Relaxed surfaces of MgTeNi (F-43m)

Miller indices refer to the conventional cell with roughly a = 6.0 Å. A slab's termination, or an adsorbate's site, needn't be the most stable one. Unless it was free, the lattice is the bulk crystal's, which may come from another functional.

A (110) slab (4 Mg, 4 Ni and 4 Te atoms), relaxed in RPBE:
12
Lattice="4.3704 0 0 0 6.1806 0 0 0 20.8755" pbc="T T F"
Te 0 0.026 7.107
Mg 0 3.09 7.194
Ni 2.185 1.506 7.366
Te 2.185 3.128 9.332
Mg 2.185 6.144 9.341
Ni 0 4.648 9.405
Te 0 0.038 11.543
Ni 2.185 1.558 11.471
Mg 0 3.054 11.534
Ni 0 4.596 13.51
Mg 2.185 6.18 13.682
Te 2.185 3.117 13.769

A (110) slab with H added as an adsorbate (1 H, 8 Mg, 8 Ni and 8 Te atoms), relaxed in RPBE with the first 12 atoms held:
25
Lattice="4.3704 6.1806 0 -4.3704 6.1806 0 0 0 20.8755" pbc="T T F"
Te 0 0.026 5.857
Mg 0 3.09 5.944
Te 0 6.207 5.857
Mg 0 9.27 5.944
Ni -2.185 7.686 6.116
Ni 2.185 7.686 6.116
Te -2.185 3.128 8.082
Te 2.185 3.128 8.082
Mg -2.185 6.144 8.091
Mg 2.185 6.144 8.091
Ni 0 4.648 8.155
Ni 0 10.829 8.155
Te 0 0.036 10.2
Mg 0 3.069 10.293
Te 0.001 6.251 10.32
Ni -2.19 7.743 10.264
Ni 2.189 7.746 10.264
Mg -0.001 9.309 10.38
Ni -0.006 4.651 12.249
Te -2.181 3.145 12.496
Te 2.177 3.148 12.489
Mg -2.346 6.249 12.534
Mg 2.345 6.256 12.533
Ni -0.009 10.863 12.485
H 0.034 12.163 13.399
